Relaxed structures: Pnma Sb2Se3(101) on C2 BaTi2O5(10-1)

1 cell of Sb2Se3(101) on 1 of BaTi2O5(10-1), with [010] along [010]; the film is strained by +4.0% and −1.9% in the plane and +0.4% along its normal. The learned potential PET-MAD placed the film on the substrate, for up to three pairs of terminations. DFT then relaxed up to 6 Å on each side of the interface, with the rest of the substrate held and the rest of the film rigid, and the same atoms of each slab alone.

The interface (15 Ba, 75 O, 24 Sb, 36 Se and 30 Ti atoms), relaxed in r2SCAN+rVV10:
180
Lattice="3.9172 0 0 0 17.3775 0 0 0 64" pbc="T T F"
O 0.098 6.058 7.447
O 0.053 0.104 7.72
Ti 1.947 6.056 7.886
O 2.076 15.549 8.58
O 1.993 10.419 8.745
Ti 3.826 16.033 8.863
Ti 0.029 1.427 8.981
O 1.986 1.82 8.963
O 1.995 7.51 9.021
O 1.99 4.814 9.092
Ba 1.979 12.902 9.285
Ti 1.995 9.185 9.881
O 3.883 0.011 10.158
O 0.028 3.038 10.183
O 0.035 9.151 10.437
O 0.077 14.66 10.356
Ti 1.986 3.111 10.55
Ba 0.007 6.177 10.568
O 0.035 11.989 10.687
O 1.975 1.896 11.808
O 2.011 4.546 11.832
O 1.995 10.161 11.789
Ba 1.947 16.588 11.794
Ti 0.054 10.58 11.85
Ti 3.84 13.51 11.959
O 2.032 13.584 11.959
O 1.985 7.373 12.067
O 0.028 11.876 13.248
O 0.059 5.683 13.298
Ti 1.871 5.732 13.333
O 0.022 0.022 13.37
Ti 2.005 8.634 13.379
O 0.038 9.11 13.393
Ba 0.003 2.699 13.523
O 0.051 14.687 13.485
O 1.989 7.284 14.574
Ti 0.032 16.192 14.608
O 1.993 10.225 14.736
O 2.002 4.535 14.854
Ba 1.969 13.223 14.854
O 1.993 16.222 14.972
O 1.989 1.785 15.134
Ti 0.032 10.255 15.101
Ba 0.003 6.37 16.186
O 0.051 11.76 16.223
Ti 2.005 0.435 16.329
O 0.022 9.047 16.338
O 0.038 17.337 16.316
Ti 1.871 3.337 16.376
O 0.059 3.386 16.41
O 0.028 14.571 16.461
O 1.987 1.675 17.7
O 1.981 7.199 17.823
O 2.018 12.861 17.751
Ti 3.829 12.91 17.785
Ti 0.046 15.811 17.832
O 1.997 16.287 17.845
O 2.009 4.486 17.938
Ba 1.961 9.876 17.975
O 0.03 14.461 19.027
Ti 1.99 5.991 19.061
O 0.035 0.025 19.189
Ba 0.01 3.023 19.307
O 0.044 11.712 19.307
O 0.035 6.021 19.425
Ti 1.99 0.055 19.553
O 0.03 8.962 19.587
Ba 1.961 13.547 20.639
O 2.009 1.56 20.676
O 1.997 7.136 20.769
Ti 0.046 7.613 20.782
Ti 3.829 10.514 20.828
O 1.981 16.224 20.791
O 1.987 4.371 20.914
O 2.018 10.563 20.863
O 0.059 2.66 22.204
Ti 1.871 2.709 22.238
O 0.028 8.853 22.153
Ti 2.005 5.611 22.285
O 0.038 6.087 22.298
O 0.022 14.377 22.276
O 0.051 11.664 22.391
Ba 0.003 17.053 22.428
O 1.989 4.261 23.48
Ti 0.032 13.168 23.513
O 1.993 7.202 23.642
O 2.002 1.512 23.76
Ba 1.969 10.2 23.76
O 1.993 13.199 23.878
Ti 0.032 7.232 24.006
O 1.989 16.139 24.04
Ba 0.007 3.396 25.01
O 0.034 8.795 25
O 0.034 14.346 25.231
Ti 2.002 14.766 25.236
Ti 1.865 0.283 25.259
O 0.063 0.381 25.308
O 0.028 6.099 25.324
O 0.031 11.652 25.3
Ti 3.887 9.822 26.613
O 1.996 9.895 26.56
O 1.983 16.041 26.558
O 1.978 4.101 26.679
Ti 0.035 12.776 26.722
O 1.99 13.265 26.806
O 2.003 1.303 26.953
Ba 1.976 6.819 27.169
Ti 1.984 2.885 27.878
O 0.024 11.409 27.907
O 0.03 8.702 28.013
Ba 0.016 17.057 28.084
O 0.029 14.273 28.189
O 0.028 2.78 28.284
Ti 1.987 14.146 28.686
O 0.024 5.67 28.755
Ba 1.969 10.415 29.253
O 1.985 3.791 29.631
Ti 0.026 4.216 29.585
O 1.984 15.844 29.618
O 1.986 12.942 29.854
Se 1.982 7.666 31.108
Se 0.025 0.459 31.589
Sb 1.983 16.019 31.635
Se 0.023 4.528 32.132
Sb 0.023 7.169 32.844
Se 0.024 13.479 33.567
Sb 1.981 3.345 33.771
Sb 1.982 11.475 34.326
Se 1.981 5.748 34.783
Se 1.982 16.526 34.958
Se 0.024 9.506 35.051
Se 0.023 2.725 35.77
Sb 0.023 14.855 35.767
Se 1.984 12.28 36.731
Sb 0.021 5.154 36.806
Sb 0.026 9.845 37.726
Se 1.985 8.03 37.891
Sb 1.981 1.814 38.301
Se 1.981 4.472 38.679
Se 1.98 15.826 38.822
Se 0.023 1.615 40.094
Se 0.024 12.963 40.233
Sb 0.023 15.621 40.614
Se 0.018 9.41 41.011
Sb 1.98 7.602 41.18
Se 0.019 5.13 42.118
Sb 1.982 12.288 42.113
Sb 1.982 2.966 42.745
Se 1.98 14.709 43.032
Se 0.027 1.083 43.475
Se 1.981 7.938 43.814
Se 0.024 11.683 44.266
Sb 0.025 6.053 44.541
Se 1.982 3.886 45.167
Sb 0.021 14.106 45.187
Sb 0.026 1.419 46.106
Se 1.985 16.982 46.271
Sb 1.981 10.766 46.681
Se 1.981 13.424 47.06
Se 1.98 7.4 47.203
Se 0.023 10.566 48.474
Se 0.024 4.537 48.614
Sb 0.023 7.195 48.995
Se 0.018 0.984 49.392
Sb 1.98 16.553 49.56
Sb 1.982 3.862 50.493
Se 0.019 14.082 50.499
Sb 1.974 11.925 51.123
Se 1.983 6.294 51.388
Se 0.022 9.997 51.831
Se 1.98 16.882 52.219
Se 0.028 3.262 52.549
Sb 0.017 15.012 52.91
Se 1.98 12.865 53.518
Sb 0.025 5.627 53.588
Sb 0.019 10.249 54.433
Se 1.979 8.519 54.843
Sb 1.987 2.205 54.965
Se 1.985 4.835 55.422
Se 0.028 1.661 56.634

The strained slab of Pnma Sb2Se3(101) alone (24 Sb and 36 Se atoms), relaxed in r2SCAN+rVV10:
60
Lattice="3.9172 0 0 0 17.3775 0 0 0 40.32" pbc="T T F"
Se 1.979 7.414 7.131
Se 0.02 4.302 8.381
Sb 0.021 6.917 8.811
Se 0.02 0.616 8.98
Sb 1.978 16.261 9.358
Sb 1.978 3.498 10.211
Se 0.021 13.64 10.283
Sb 1.979 11.498 10.884
Se 1.978 5.852 11.264
Se 0.022 9.619 11.594
Se 1.979 16.511 11.952
Se 0.02 2.818 12.394
Sb 0.02 14.588 12.68
Sb 0.018 5.23 13.326
Se 1.98 12.451 13.28
Sb 0.023 9.921 14.245
Se 1.982 8.106 14.41
Sb 1.978 1.89 14.82
Se 1.978 4.548 15.199
Se 1.977 15.902 15.341
Se 0.02 1.69 16.613
Se 0.021 13.039 16.753
Sb 0.02 15.697 17.134
Se 0.015 9.486 17.531
Sb 1.978 7.678 17.699
Se 0.016 5.206 18.638
Sb 1.979 12.364 18.632
Sb 1.978 3.042 19.265
Se 1.977 14.785 19.552
Se 0.024 1.159 19.994
Se 1.978 8.014 20.333
Se 0.021 11.759 20.785
Sb 0.021 6.129 21.06
Se 1.979 3.962 21.687
Sb 0.018 14.182 21.707
Sb 0.023 1.495 22.626
Se 1.982 17.058 22.791
Sb 1.978 10.842 23.201
Se 1.978 13.5 23.579
Se 1.977 7.476 23.722
Se 0.02 10.642 24.994
Se 0.021 4.613 25.134
Sb 0.02 7.271 25.514
Se 0.015 1.06 25.911
Sb 1.978 16.629 26.08
Sb 1.979 3.938 27.013
Se 0.016 14.158 27.018
Sb 1.97 12.001 27.643
Se 1.98 6.37 27.908
Se 0.019 10.073 28.351
Se 1.976 16.958 28.738
Se 0.025 3.338 29.068
Sb 0.014 15.088 29.43
Se 1.977 12.941 30.038
Sb 0.022 5.702 30.107
Sb 0.016 10.325 30.953
Se 1.976 8.595 31.362
Sb 1.984 2.281 31.484
Se 1.982 4.91 31.941
Se 0.025 1.737 33.153

The interface (15 Ba, 75 O, 24 Sb, 36 Se and 30 Ti atoms), relaxed in r2SCAN+rVV10:
180
Lattice="3.9172 0 0 0 17.3775 0 0 0 64" pbc="T T F"
O 0.073 0.146 7.452
O 2.093 15.557 8.27
O 1.999 10.411 8.373
Ti 3.818 15.978 8.627
Ti 0.028 1.39 8.698
O 1.991 1.862 8.729
O 1.991 7.493 8.925
Ba 1.997 12.821 8.935
Ti 1.998 9.161 9.537
O 3.871 0.004 9.899
O 0.033 3.143 9.877
O 0.096 14.669 10.008
Ba 0.021 6.356 10.095
O 0.037 9.169 10.166
Ti 1.982 3.021 10.377
O 0.049 11.978 10.39
O 2.007 4.58 11.412
O 1.998 10.141 11.535
Ti 0.074 10.519 11.511
Ba 1.938 16.492 11.542
O 1.97 1.849 11.623
Ti 3.847 13.428 11.703
O 2.047 13.602 11.653
O 1.989 7.333 11.806
O 0.035 11.919 12.929
O 0.065 5.65 13.017
Ti 1.854 5.734 13.004
O 0.014 0.026 13.108
Ti 2.014 8.616 13.09
O 0.042 9.119 13.099
O 0.069 14.714 13.184
Ba 3.914 2.747 13.287
O 1.989 7.284 14.295
Ti 0.032 16.192 14.329
O 1.993 10.225 14.457
O 2.002 4.535 14.575
Ba 1.969 13.223 14.575
O 1.993 16.222 14.693
Ti 0.032 10.255 14.822
O 1.989 1.785 14.855
Ba 0.003 6.37 15.907
O 0.051 11.76 15.944
O 0.038 17.337 16.037
Ti 2.005 0.435 16.05
Ti 1.871 3.337 16.097
O 0.059 3.386 16.131
O 0.022 9.047 16.059
O 0.028 14.571 16.182
O 1.987 1.675 17.422
O 1.981 7.199 17.544
O 2.018 12.861 17.472
Ti 3.829 12.91 17.507
Ti 0.046 15.811 17.553
O 1.997 16.287 17.566
O 2.009 4.486 17.659
Ba 1.961 9.876 17.696
O 0.03 14.461 18.748
Ti 1.99 5.991 18.782
O 0.035 0.025 18.91
Ba 0.01 3.023 19.028
O 0.044 11.712 19.028
O 0.035 6.021 19.146
Ti 1.99 0.055 19.275
O 0.03 8.962 19.308
O 2.009 1.56 20.397
Ba 1.961 13.547 20.36
O 1.997 7.136 20.49
Ti 0.046 7.613 20.503
Ti 3.829 10.514 20.549
O 1.981 16.224 20.512
O 1.987 4.371 20.635
O 2.018 10.563 20.584
O 0.059 2.66 21.925
O 0.028 8.853 21.874
Ti 1.871 2.709 21.959
Ti 2.005 5.611 22.006
O 0.038 6.087 22.019
O 0.022 14.377 21.997
O 0.051 11.664 22.112
Ba 0.003 17.053 22.149
O 1.989 4.261 23.201
Ti 0.032 13.168 23.234
O 1.993 7.202 23.363
O 2.002 1.512 23.481
Ba 1.969 10.2 23.481
O 1.993 13.199 23.599
Ti 0.032 7.232 23.727
O 1.989 16.139 23.761
Ba 0.003 3.31 24.774
O 0.022 6.018 24.95
O 0.057 8.705 24.89
O 0.039 14.291 24.947
Ti 1.864 0.299 25.04
Ti 2.007 14.79 24.961
O 0.069 0.391 25.055
O 0.021 11.484 25.139
O 1.991 16.074 26.256
O 1.98 4.183 26.432
O 2.03 9.808 26.437
Ti 3.829 9.983 26.375
Ba 1.96 6.917 26.539
Ti 0.062 12.866 26.539
O 1.996 13.263 26.482
O 2.01 1.449 26.657
Ti 1.992 3.015 27.681
O 0.041 11.435 27.688
O 0.035 14.289 27.811
Ba 0.021 17.142 27.956
O 0.055 8.744 28.086
O 0.04 2.909 28.171
O 0.013 6.012 28.158
Ti 1.995 14.304 28.384
O 1.986 15.926 29.079
O 2 4.16 29.329
Ti 0.045 4.636 29.327
Ba 1.975 10.589 29.258
Ti 3.839 7.475 29.443
O 1.995 13.058 29.557
O 2.035 7.633 29.667
O 0.056 5.818 30.658
Se 2.015 0.009 31.749
Se 0.044 12.877 31.75
Se 0.049 8.773 31.967
Sb 1.988 6.915 32.365
Sb 0.055 15.814 32.678
Se 0.053 4.591 33.538
Sb 2.005 12.086 33.456
Sb 2.006 2.424 34.188
Se 2.009 14.426 34.637
Se 0.051 0.573 34.995
Se 2.005 7.467 35.033
Se 0.048 11.318 35.792
Sb 0.047 5.646 35.898
Se 2.01 3.448 36.578
Sb 0.048 13.683 36.736
Sb 0.053 0.996 37.655
Se 2.012 16.559 37.82
Sb 2.008 10.343 38.23
Se 2.008 13.001 38.609
Se 2.007 6.977 38.751
Se 0.05 10.143 40.023
Se 0.051 4.115 40.163
Sb 0.05 6.773 40.544
Se 0.045 0.562 40.941
Sb 2.007 16.13 41.109
Sb 2.009 3.44 42.042
Se 0.046 13.659 42.048
Sb 2.008 11.495 42.675
Se 2.006 5.861 42.962
Se 0.054 9.612 43.404
Se 2.008 16.466 43.743
Se 0.051 2.834 44.195
Sb 0.051 14.582 44.47
Sb 0.048 5.257 45.117
Se 2.009 12.415 45.097
Sb 0.053 9.948 46.036
Se 2.012 8.133 46.201
Sb 2.008 1.917 46.611
Se 2.008 4.575 46.989
Se 2.007 15.929 47.132
Se 0.05 1.717 48.404
Se 0.051 13.066 48.543
Sb 0.05 15.724 48.924
Se 0.045 9.513 49.321
Sb 2.007 7.704 49.49
Se 0.046 5.233 50.428
Sb 2.009 12.391 50.423
Sb 2.001 3.077 51.053
Se 2.01 14.823 51.318
Se 0.049 1.148 51.761
Se 2.006 8.033 52.148
Se 0.055 11.791 52.478
Sb 0.044 6.163 52.84
Se 2.007 4.016 53.448
Sb 0.052 14.155 53.517
Sb 0.046 1.4 54.363
Se 2.006 17.047 54.772
Sb 2.014 10.734 54.894
Se 2.012 13.363 55.351
Se 0.056 10.19 56.563

The interface (15 Ba, 75 O, 24 Sb, 36 Se and 30 Ti atoms), relaxed in r2SCAN+rVV10:
180
Lattice="3.9172 0 0 0 17.3775 0 0 0 64" pbc="T T F"
O 0.03 3.427 7.537
O 0.038 12.363 7.501
Ti 1.995 12.001 7.75
O 0.03 0.455 8.031
Ba 0.008 5.756 8.187
O 1.989 10.566 8.583
Ti 0.034 2.125 8.666
O 1.995 13.441 8.942
Ba 1.982 16.753 9.204
O 1.991 2.061 9.274
O 1.995 7.57 9.443
Ti 0.035 13.365 9.466
O 1.985 4.86 9.559
Ba 0.012 9.345 10.393
O 0.053 14.831 10.463
O 0.027 12.117 10.619
O 0.035 2.97 10.692
Ti 2.007 3.447 10.72
Ti 1.905 6.406 10.832
O 0.028 0.16 10.943
O 0.045 6.39 10.901
O 1.984 10.168 12.135
O 2.028 15.816 12.116
Ti 0.055 1.494 12.201
O 1.996 1.895 12.232
O 1.99 4.621 12.152
Ti 3.81 16.001 12.168
O 2 7.479 12.44
Ba 1.963 12.906 12.437
O 0.03 0.107 13.412
Ti 1.99 9.014 13.445
O 0.035 3.047 13.574
Ba 0.01 6.046 13.692
O 0.044 14.735 13.692
O 0.035 9.044 13.809
Ti 1.99 3.078 13.938
O 0.03 11.985 13.972
Ba 1.961 16.57 15.023
O 2.009 4.583 15.06
O 1.981 1.869 15.176
O 1.997 10.159 15.153
Ti 0.046 10.636 15.167
Ti 3.829 13.537 15.213
O 2.018 13.586 15.248
O 1.987 7.394 15.298
O 0.028 11.876 16.538
O 0.059 5.683 16.588
Ti 1.871 5.732 16.623
O 0.022 0.022 16.66
Ti 2.005 8.634 16.669
O 0.038 9.11 16.683
Ba 0.003 2.699 16.813
O 0.051 14.687 16.776
O 1.989 7.284 17.864
Ti 0.032 16.192 17.898
O 1.993 10.225 18.027
O 2.002 4.535 18.144
Ba 1.969 13.223 18.144
O 1.993 16.222 18.262
O 1.989 1.785 18.424
Ti 0.032 10.255 18.391
Ba 0.003 6.37 19.476
O 0.051 11.76 19.513
Ti 2.005 0.435 19.62
O 0.022 9.047 19.628
O 0.038 17.337 19.606
Ti 1.871 3.337 19.666
O 0.059 3.386 19.7
O 0.028 14.571 19.751
O 1.987 1.675 20.991
O 2.018 12.861 21.041
O 1.981 7.199 21.113
Ti 3.829 12.91 21.076
Ti 0.046 15.811 21.122
O 1.997 16.287 21.136
O 2.009 4.486 21.228
Ba 1.961 9.876 21.265
O 0.03 14.461 22.317
Ti 1.99 5.991 22.351
O 0.035 0.025 22.48
Ba 0.01 3.023 22.597
O 0.044 11.712 22.597
O 0.035 6.021 22.715
Ti 1.99 0.055 22.844
O 0.03 8.962 22.877
Ba 1.961 13.547 23.929
O 2.009 1.56 23.966
O 1.997 7.136 24.059
Ti 0.046 7.613 24.073
O 2.017 10.546 24.131
Ti 3.829 10.514 24.119
O 1.981 16.224 24.081
O 1.994 4.382 24.258
O 0.028 8.877 25.397
O 0.069 2.675 25.494
Ti 1.881 2.74 25.51
Ti 2.008 5.659 25.642
O 0.016 14.333 25.607
O 0.038 6.108 25.688
O 0.047 11.65 25.653
Ba 3.915 17.079 25.663
O 1.991 4.259 26.805
Ba 1.972 10.051 26.855
Ti 0.027 13.136 26.866
O 1.994 7.131 27.036
O 2.02 1.578 27.076
O 1.987 13.15 27.227
O 1.96 16.204 27.223
Ti 0.036 7.07 27.575
Ba 0.01 3.294 28.252
O 0.027 14.398 28.43
Ti 2.001 14.818 28.38
O 0.03 8.758 28.49
O 0.024 11.425 28.456
Ti 1.849 0.219 28.562
O 0.08 0.512 28.642
O 0.033 5.837 28.703
Ti 0.024 10.198 29.624
O 1.988 16.07 29.681
O 1.986 10.033 30.167
Se 2.005 1.831 30.877
Se 0.035 15.706 31.751
Se 0.03 11.621 32.095
Sb 1.988 9.857 32.402
Sb 0.041 0.874 32.498
Sb 1.996 14.822 33.499
Se 0.035 7.408 33.58
Sb 1.995 5.3 34.252
Se 1.998 17.18 34.6
Se 0.037 3.395 34.957
Se 1.993 10.348 35.205
Se 0.036 14.095 35.675
Sb 0.035 8.537 35.919
Se 1.995 6.222 36.635
Sb 0.035 16.456 36.693
Sb 0.041 3.77 37.612
Se 2 1.955 37.776
Sb 1.996 13.117 38.187
Se 1.996 15.775 38.565
Se 1.995 9.751 38.708
Se 0.037 12.917 39.98
Se 0.038 6.888 40.119
Sb 0.037 9.546 40.5
Se 0.032 3.335 40.897
Sb 1.995 1.526 41.066
Sb 1.996 6.213 41.999
Se 0.034 16.433 42.004
Sb 1.996 14.268 42.631
Se 1.994 8.634 42.918
Se 0.041 12.386 43.361
Se 1.996 1.862 43.7
Se 0.039 5.608 44.152
Sb 0.039 17.355 44.427
Sb 0.035 8.031 45.073
Se 1.996 15.188 45.053
Sb 0.041 12.721 45.992
Se 2 10.906 46.157
Sb 1.996 4.691 46.568
Se 1.996 7.349 46.946
Se 1.995 1.325 47.088
Se 0.037 4.491 48.36
Se 0.038 15.84 48.5
Sb 0.037 1.12 48.881
Se 0.032 12.287 49.278
Sb 1.995 10.478 49.446
Se 0.034 8.007 50.385
Sb 1.996 15.165 50.379
Sb 1.988 5.85 51.009
Se 1.998 0.219 51.274
Se 0.037 3.922 51.717
Se 1.994 10.807 52.105
Se 0.043 14.564 52.435
Sb 0.032 8.937 52.797
Se 1.994 6.79 53.404
Sb 0.04 16.929 53.474
Sb 0.034 4.173 54.319
Se 1.994 2.443 54.729
Sb 2.002 13.508 54.85
Se 2 16.137 55.307
Se 0.043 12.963 56.52
